Relaxed structures from a DFT study of Al on Si's site at the 90° Shockley partial in Si (Fd-3m)

They can include metastable forms and reference structures, such as a clean host or a free molecule. Learned potentials proposed many of the starting structures, and made any amorphous part.

The defect in the dipole's cell (AlSi575, charge +1), relaxed in r2SCAN:
576
Lattice="18.8602 -18.9094 0.0129 21.0645 18.9094 -0.0214 0 0 15.3992" pbc="T T T"
Si 19.642 -16.149 0.018
Si 21.835 -15.351 0.02
Si 15.062 -13 0.019
Si 21.736 -12.991 0.014
Si 17.285 -12.207 0.016
Si 23.924 -12.162 0.012
Si 17.26 -9.837 0.013
Si 23.898 -9.818 0.009
Si 19.485 -9.054 0.01
Si 19.518 -6.69 0.011
Si 26.128 -6.696 0.001
Si 8.263 -5.884 0.009
Si 15.069 -5.896 0.005
Si 21.745 -5.902 0.007
Si 28.342 -5.927 0.022
Si 28.387 -3.581 0.032
Si 15.168 -3.529 0.004
Si 21.851 -3.54 0.009
Si 3.686 -2.76 0.02
Si 17.44 -2.756 0.005
Si 24.085 -2.752 0
Si 17.739 -0.405 0.013
Si 1.086 0.395 0.028
Si 19.976 0.397 -0.005
Si 20.261 2.749 0.006
Si 7.343 2.789 0.002
Si 13.747 2.894 0.017
Si 22.509 3.542 0.005
Si 15.955 3.605 0.007
Si 29.37 5.825 0.024
Si 16.018 5.941 0.01
Si 22.622 5.903 0.004
Si 18.229 6.709 0.003
Si 24.867 6.675 0.007
Si 31.611 6.669 0.003
Si 24.899 9.044 0.003
Si 11.644 9.064 -0.008
Si 18.252 9.058 0.006
Si 13.852 9.827 0.025
Si 20.462 9.846 -0.001
Si 27.134 9.825 0.014
Si 20.427 12.204 -0.004
Si 27.108 12.202 0.001
Si 16.024 12.945 -0.01
Si 22.638 12.991 -0.004
Si 22.539 15.353 -0.007
Si 18.113 16.126 -0.013
Si 3.349 -0.4 0.08
Si 7.632 0.426 0.073
Si 29.311 3.422 0.053
Si 13.828 12.162 0.058
Si 30.601 -2.841 0.159
Si 13.351 0.611 0.263
Si 31.142 -0.595 0.674
Si 11.136 0.615 1.255
Si 33.359 -0.583 1.663
Si 11.721 -3.427 1.807
Si 10.58 2.866 1.761
Si 16.316 -16.145 1.94
Si 18.523 -15.352 1.943
Si 18.416 -12.99 1.938
Si 25.024 -12.959 1.923
Si 13.884 -12.237 1.936
Si 20.626 -12.202 1.936
Si 13.903 -9.852 1.929
Si 20.593 -9.843 1.933
Si 27.188 -9.817 1.908
Si 16.136 -9.053 1.938
Si 29.408 -9.091 1.927
Si 9.434 -9.04 1.943
Si 22.802 -9.046 1.934
Si 29.402 -6.771 1.933
Si 16.171 -6.679 1.941
Si 22.83 -6.694 1.932
Si 9.436 -6.637 1.931
Si 18.414 -5.903 1.937
Si 25.045 -5.914 1.925
Si 11.688 -5.826 1.869
Si 25.132 -3.563 1.928
Si 4.837 -3.538 1.949
Si 18.52 -3.538 1.941
Si 33.751 -2.879 1.929
Si 20.769 -2.75 1.93
Si 14.056 -2.702 1.909
Si 21.047 -0.397 1.913
Si 27.589 -0.447 1.883
Si 23.317 0.39 1.863
Si 37.709 0.401 1.912
Si 23.622 2.741 1.919
Si 4.08 2.759 1.934
Si 16.968 2.756 1.937
Al 32.713 3.365 1.925
Si 19.193 3.544 1.933
Si 25.914 3.488 1.916
Si 6.233 3.607 1.906
Si 12.714 3.729 1.921
Si 32.714 5.847 1.917
Si 19.301 5.902 1.93
Si 25.993 5.867 1.922
Si 12.736 6.037 1.932
Si 14.952 6.739 1.935
Si 21.525 6.694 1.928
Si 8.345 6.768 1.863
Si 28.271 9.027 1.938
Si 14.955 9.068 1.946
Si 21.561 9.057 1.928
Si 17.157 9.848 1.93
Si 23.786 9.842 1.926
Si 17.119 12.193 1.928
Si 23.761 12.209 1.924
Si 19.317 12.984 1.923
Si 25.985 13.004 1.927
Si 19.213 15.337 1.915
Si 21.403 16.142 1.916
Si 21.081 18.502 1.924
Si 31.597 -6.003 2.02
Si 27.344 -2.796 1.957
Si 7.062 -2.708 1.956
Si 14.53 -0.374 2.01
Si 4.481 0.411 2
Si 16.747 0.4 1.962
Si 30.322 2.61 2.035
Si 28.255 6.627 1.959
Si 31.576 -3.677 2.089
Si 6.793 -0.343 2.107
Si 29.767 0.325 2.317
Si 11.235 -0.344 3.462
Si 34.278 0.345 3.692
Si 9.473 3.682 3.696
Si 26.09 -9.069 3.839
Si 12.775 -9.031 3.845
Si 12.793 -6.633 3.825
Si 24.072 -2.759 3.849
Si 10.661 -2.65 3.754
Si 24.291 -0.403 3.826
Si 36.574 -0.422 3.789
Si 1.105 0.402 3.847
Si 26.506 0.37 3.778
Si 13.687 2.782 3.828
Si 22.523 3.538 3.845
Si 22.633 5.904 3.848
Si 9.451 6.008 3.766
Si 24.88 6.68 3.843
Si 31.61 6.656 3.847
Si 24.916 9.058 3.846
Si 20.418 12.194 3.849
Si 27.151 12.249 3.847
Si 22.628 12.982 3.847
Si 22.521 15.341 3.841
Si 18.115 16.142 3.839
Si 19.648 -16.146 3.868
Si 21.839 -15.346 3.869
Si 15.057 -13.013 3.851
Si 21.731 -12.992 3.862
Si 17.281 -12.216 3.86
Si 23.927 -12.196 3.857
Si 10.541 -9.86 3.874
Si 23.889 -9.85 3.856
Si 17.26 -9.848 3.857
Si 19.485 -9.062 3.858
Si 19.52 -6.699 3.857
Si 26.092 -6.741 3.851
Si 28.309 -6.037 3.854
Si 15.053 -5.87 3.863
Si 21.743 -5.905 3.856
Si 8.325 -5.804 3.864
Si 28.329 -3.73 3.864
Si 34.815 -3.605 3.879
Si 15.128 -3.493 3.87
Si 21.847 -3.547 3.853
Si 8.313 -3.39 3.854
Si 3.662 -2.769 3.865
Si 17.42 -2.743 3.867
Si 3.337 -0.408 3.87
Si 17.724 -0.392 3.923
Si 13.431 0.424 3.902
Si 19.994 0.395 3.872
Si 20.273 2.749 3.855
Si 26.969 2.703 3.89
Si 34.022 2.696 3.868
Si 7.299 2.891 3.857
Si 36.224 3.525 3.853
Si 15.903 3.553 3.857
Si 29.363 5.817 3.912
Si 15.995 5.906 3.86
Si 18.211 6.687 3.853
Si 11.645 6.774 3.853
Si 18.241 9.04 3.851
Si 11.639 9.094 3.859
Si 13.859 9.819 3.878
Si 20.451 9.835 3.852
Si 27.155 9.856 3.855
Si 13.842 12.143 3.909
Si 16.024 12.96 3.862
Si 30.465 -2.867 4.026
Si 29.295 3.412 3.974
Si 7.704 0.601 4.122
Si 29.902 -0.618 4.526
Si 9.908 0.605 5.123
Si 27.69 -0.614 5.523
Si 10.449 2.849 5.628
Si 11.711 -3.436 5.739
Si 33.417 -0.434 5.708
Si 37.706 0.398 5.705
Si 8.358 6.748 5.715
Si 21.106 18.509 5.745
Si 16.321 -16.148 5.789
Si 18.527 -15.357 5.8
Si 18.41 -12.996 5.788
Si 25.023 -12.945 5.796
Si 13.937 -12.211 5.778
Si 20.621 -12.209 5.788
Si 20.586 -9.85 5.786
Si 13.912 -9.833 5.768
Si 27.194 -9.828 5.761
Si 16.146 -9.051 5.78
Si 22.794 -9.06 5.78
Si 29.401 -9.064 5.795
Si 9.428 -9.036 5.794
Si 16.179 -6.682 5.778
Si 22.816 -6.712 5.782
Si 29.397 -6.742 5.802
Si 9.433 -6.64 5.79
Si 31.604 -6 5.843
Si 18.422 -5.907 5.78
Si 25.026 -5.943 5.776
Si 11.682 -5.832 5.763
Si 4.822 -3.554 5.781
Si 25.088 -3.607 5.779
Si 18.531 -3.546 5.781
Si 27.296 -2.896 5.77
Si 20.779 -2.752 5.78
Si 33.704 -2.794 5.785
Si 7.032 -2.709 5.771
Si 14.018 -2.696 5.818
Si 21.062 -0.401 5.792
Si 4.321 0.406 5.822
Si 16.588 0.406 5.846
Si 23.298 0.402 5.774
Si 16.955 2.749 5.785
Si 4.082 2.771 5.783
Si 23.591 2.754 5.786
Si 19.189 3.537 5.776
Si 25.859 3.527 5.788
Si 32.876 3.499 5.793
Si 6.242 3.628 5.801
Si 12.661 3.584 5.754
Si 12.704 5.929 5.763
Si 19.299 5.898 5.778
Si 25.975 5.893 5.781
Si 32.78 5.877 5.766
Si 14.918 6.696 5.785
Si 21.527 6.685 5.774
Si 28.234 6.66 5.804
Si 14.939 9.037 5.8
Si 21.561 9.048 5.775
Si 28.261 9.047 5.787
Si 17.148 9.816 5.777
Si 23.787 9.831 5.773
Si 17.123 12.161 5.773
Si 23.756 12.198 5.769
Si 19.312 12.985 5.773
Si 25.978 12.99 5.771
Si 19.216 15.344 5.767
Si 21.409 16.144 5.767
Si 31.577 -3.677 5.898
Si 6.529 -0.375 5.884
Si 14.266 -0.335 5.947
Si 30.637 2.684 5.876
Si 31.232 0.375 6.166
Si 9.815 -0.375 7.309
Si 26.776 0.333 7.538
Si 10.411 -2.682 7.597
Si 24.454 -0.408 7.64
Si 34.516 0.375 7.597
Si 9.47 3.675 7.587
Si 9.442 5.998 7.642
Si 19.653 -16.148 7.723
Si 21.842 -15.349 7.722
Si 15.066 -12.997 7.711
Si 21.738 -12.989 7.713
Si 17.29 -12.205 7.715
Si 23.925 -12.161 7.712
Si 10.548 -9.865 7.715
Si 17.259 -9.837 7.711
Si 23.899 -9.818 7.708
Si 12.784 -9.055 7.696
Si 19.485 -9.054 7.71
Si 26.108 -9.036 7.686
Si 12.813 -6.669 7.674
Si 19.518 -6.69 7.711
Si 26.128 -6.696 7.701
Si 8.262 -5.881 7.712
Si 15.068 -5.899 7.705
Si 21.745 -5.901 7.708
Si 28.342 -5.928 7.722
Si 28.385 -3.583 7.731
Si 34.806 -3.632 7.685
Si 8.187 -3.509 7.7
Si 15.167 -3.531 7.705
Si 21.853 -3.54 7.709
Si 3.686 -2.76 7.72
Si 17.439 -2.758 7.705
Si 24.087 -2.751 7.701
Si 17.737 -0.407 7.714
Si 36.726 -0.407 7.659
Si 1.089 0.395 7.729
Si 19.974 0.396 7.696
Si 20.257 2.748 7.708
Si 27.026 2.695 7.666
Si 34.008 2.71 7.723
Si 7.345 2.789 7.701
Si 13.746 2.894 7.716
Si 29.338 3.429 7.739
Si 22.504 3.542 7.709
Si 36.228 3.545 7.701
Si 15.954 3.605 7.706
Si 29.365 5.828 7.719
Si 16.018 5.941 7.71
Si 22.621 5.903 7.705
Si 31.612 6.641 7.692
Si 11.648 6.741 7.683
Si 18.229 6.709 7.703
Si 24.866 6.676 7.707
Si 24.897 9.045 7.704
Si 11.644 9.063 7.691
Si 18.252 9.058 7.705
Si 13.852 9.827 7.725
Si 20.461 9.846 7.699
Si 27.133 9.825 7.714
Si 20.427 12.204 7.698
Si 27.108 12.202 7.702
Si 16.025 12.941 7.689
Si 22.638 12.992 7.696
Si 22.539 15.353 7.693
Si 18.107 16.136 7.688
Si 3.352 -0.4 7.781
Si 7.633 0.426 7.772
Si 13.828 12.161 7.758
Si 30.598 -2.849 7.856
Si 13.35 0.612 7.963
Si 31.14 -0.603 8.357
Si 11.136 0.615 8.955
Si 33.345 -0.602 9.36
Si 11.72 -3.427 9.506
Si 10.58 2.866 9.46
Si 16.323 -16.143 9.64
Si 18.531 -15.347 9.643
Si 18.42 -12.987 9.637
Si 25.025 -12.958 9.623
Si 13.895 -12.257 9.636
Si 20.63 -12.199 9.636
Si 13.891 -9.864 9.629
Si 20.596 -9.84 9.632
Si 27.188 -9.817 9.607
Si 16.13 -9.065 9.638
Si 29.408 -9.092 9.626
Si 9.434 -9.043 9.642
Si 22.805 -9.042 9.634
Si 29.402 -6.772 9.633
Si 16.165 -6.687 9.641
Si 22.835 -6.689 9.632
Si 9.437 -6.638 9.63
Si 18.411 -5.908 9.636
Si 25.05 -5.907 9.625
Si 11.688 -5.826 9.569
Si 25.142 -3.554 9.628
Si 4.838 -3.538 9.649
Si 18.518 -3.542 9.641
Si 33.749 -2.893 9.627
Si 20.768 -2.752 9.63
Si 14.056 -2.703 9.608
Si 21.047 -0.398 9.613
Si 27.615 -0.424 9.583
Si 23.318 0.39 9.563
Si 37.711 0.404 9.613
Si 23.623 2.741 9.618
Si 4.088 2.76 9.634
Si 16.965 2.755 9.637
Si 32.735 3.387 9.629
Si 19.188 3.545 9.633
Si 25.918 3.489 9.615
Si 6.239 3.608 9.605
Si 12.714 3.729 9.621
Si 32.718 5.802 9.619
Si 19.299 5.902 9.63
Si 25.993 5.867 9.621
Si 12.736 6.037 9.632
Si 14.952 6.738 9.635
Si 21.524 6.695 9.628
Si 8.346 6.769 9.563
Si 28.27 9.026 9.637
Si 14.955 9.067 9.646
Si 21.56 9.056 9.627
Si 17.157 9.846 9.63
Si 23.785 9.843 9.626
Si 17.12 12.19 9.627
Si 23.76 12.209 9.624
Si 19.315 12.988 9.622
Si 25.984 13.004 9.626
Si 19.21 15.342 9.614
Si 21.401 16.142 9.615
Si 21.083 18.503 9.624
Si 31.596 -6.006 9.72
Si 27.359 -2.782 9.658
Si 7.061 -2.705 9.656
Si 14.528 -0.374 9.71
Si 4.485 0.412 9.7
Si 16.745 0.399 9.662
Si 30.384 2.65 9.731
Si 28.255 6.626 9.659
Si 31.572 -3.68 9.79
Si 6.794 -0.341 9.806
Si 29.813 0.341 10.023
Si 11.235 -0.343 11.162
Si 34.253 0.342 11.376
Si 9.474 3.682 11.397
Si 26.092 -9.067 11.539
Si 12.775 -9.034 11.547
Si 12.792 -6.634 11.524
Si 24.075 -2.757 11.548
Si 10.66 -2.65 11.453
Si 24.297 -0.401 11.523
Si 36.567 -0.412 11.484
Si 1.11 0.403 11.545
Si 26.515 0.372 11.475
Si 33.98 2.71 11.519
Si 13.686 2.782 11.528
Si 22.519 3.538 11.54
Si 36.213 3.53 11.535
Si 22.633 5.904 11.547
Si 9.451 6.007 11.466
Si 24.879 6.681 11.543
Si 24.915 9.058 11.545
Si 20.418 12.194 11.547
Si 27.151 12.249 11.546
Si 22.627 12.982 11.546
Si 22.522 15.341 11.54
Si 18.11 16.148 11.537
Si 19.659 -16.145 11.563
Si 21.846 -15.343 11.566
Si 15.061 -13.011 11.558
Si 21.734 -12.99 11.562
Si 17.286 -12.216 11.56
Si 23.929 -12.194 11.557
Si 10.547 -9.872 11.563
Si 17.26 -9.848 11.558
Si 23.891 -9.849 11.555
Si 19.485 -9.061 11.557
Si 19.52 -6.699 11.556
Si 26.094 -6.738 11.55
Si 28.311 -6.035 11.554
Si 15.052 -5.873 11.563
Si 21.744 -5.904 11.555
Si 8.324 -5.8 11.561
Si 28.332 -3.727 11.565
Si 34.816 -3.611 11.578
Si 15.127 -3.495 11.57
Si 21.849 -3.547 11.552
Si 8.312 -3.388 11.552
Si 3.662 -2.77 11.563
Si 17.418 -2.744 11.566
Si 3.339 -0.409 11.569
Si 17.722 -0.393 11.622
Si 13.43 0.424 11.602
Si 19.992 0.395 11.571
Si 20.27 2.749 11.553
Si 26.989 2.701 11.577
Si 7.3 2.892 11.558
Si 15.901 3.553 11.557
Si 29.359 5.82 11.616
Si 15.994 5.906 11.56
Si 31.612 6.632 11.558
Si 18.21 6.687 11.553
Si 11.645 6.773 11.553
Si 18.241 9.039 11.552
Si 11.639 9.094 11.559
Si 13.859 9.818 11.578
Si 20.45 9.835 11.551
Si 27.154 9.856 11.554
Si 13.841 12.142 11.609
Si 16.024 12.955 11.561
Si 30.467 -2.863 11.727
Si 29.33 3.421 11.685
Si 7.705 0.601 11.822
Si 29.912 -0.61 12.236
Si 9.909 0.605 12.824
Si 27.693 -0.611 13.224
Si 10.449 2.849 13.329
Si 11.711 -3.435 13.438
Si 33.416 -0.439 13.406
Si 37.707 0.397 13.402
Si 8.358 6.748 13.415
Si 21.107 18.509 13.44
Si 16.322 -16.148 13.479
Si 18.528 -15.357 13.482
Si 18.411 -12.995 13.489
Si 25.023 -12.945 13.496
Si 13.937 -12.21 13.485
Si 20.621 -12.208 13.487
Si 13.912 -9.833 13.471
Si 20.587 -9.85 13.485
Si 27.194 -9.828 13.46
Si 16.147 -9.051 13.481
Si 22.795 -9.06 13.479
Si 29.401 -9.064 13.494
Si 9.427 -9.035 13.483
Si 16.179 -6.681 13.478
Si 22.817 -6.711 13.482
Si 29.397 -6.741 13.502
Si 9.433 -6.639 13.48
Si 31.603 -5.999 13.543
Si 18.422 -5.907 13.48
Si 25.027 -5.941 13.475
Si 11.682 -5.832 13.462
Si 4.822 -3.554 13.48
Si 25.09 -3.605 13.478
Si 18.531 -3.546 13.479
Si 27.299 -2.893 13.47
Si 20.779 -2.752 13.478
Si 33.704 -2.798 13.479
Si 7.032 -2.709 13.47
Si 14.017 -2.696 13.517
Si 21.062 -0.4 13.489
Si 4.321 0.406 13.522
Si 16.587 0.406 13.545
Si 23.299 0.402 13.469
Si 16.955 2.75 13.484
Si 4.082 2.771 13.483
Si 23.593 2.754 13.475
Si 19.189 3.537 13.475
Si 25.862 3.526 13.473
Si 32.881 3.5 13.478
Si 6.242 3.628 13.501
Si 12.661 3.583 13.455
Si 12.704 5.929 13.464
Si 19.299 5.899 13.477
Si 25.976 5.893 13.478
Si 32.781 5.878 13.482
Si 14.917 6.696 13.485
Si 21.527 6.685 13.473
Si 28.234 6.66 13.514
Si 14.939 9.037 13.5
Si 21.561 9.048 13.473
Si 28.261 9.047 13.486
Si 17.148 9.817 13.477
Si 23.787 9.83 13.472
Si 17.123 12.161 13.474
Si 23.756 12.198 13.468
Si 19.312 12.984 13.47
Si 25.978 12.99 13.47
Si 19.217 15.342 13.462
Si 21.41 16.144 13.465
Si 31.576 -3.677 13.6
Si 6.529 -0.375 13.583
Si 14.266 -0.335 13.647
Si 30.642 2.687 13.599
Si 31.237 0.377 13.882
Si 9.815 -0.375 15.01
Si 26.768 0.334 15.238
Si 10.411 -2.683 15.296
Si 24.45 -0.408 15.337
Si 34.537 0.362 15.277
Si 9.469 3.675 15.287
Si 9.442 5.998 15.342
Si 10.542 -9.851 15.403
Si 12.783 -9.051 15.397
Si 26.107 -9.037 15.385
Si 12.814 -6.667 15.373
Si 34.806 -3.627 15.386
Si 8.187 -3.511 15.398
Si 36.735 -0.422 15.354
Si 27.011 2.698 15.355
Si 34.051 2.685 15.377
Si 36.24 3.539 15.382
Si 11.648 6.741 15.383
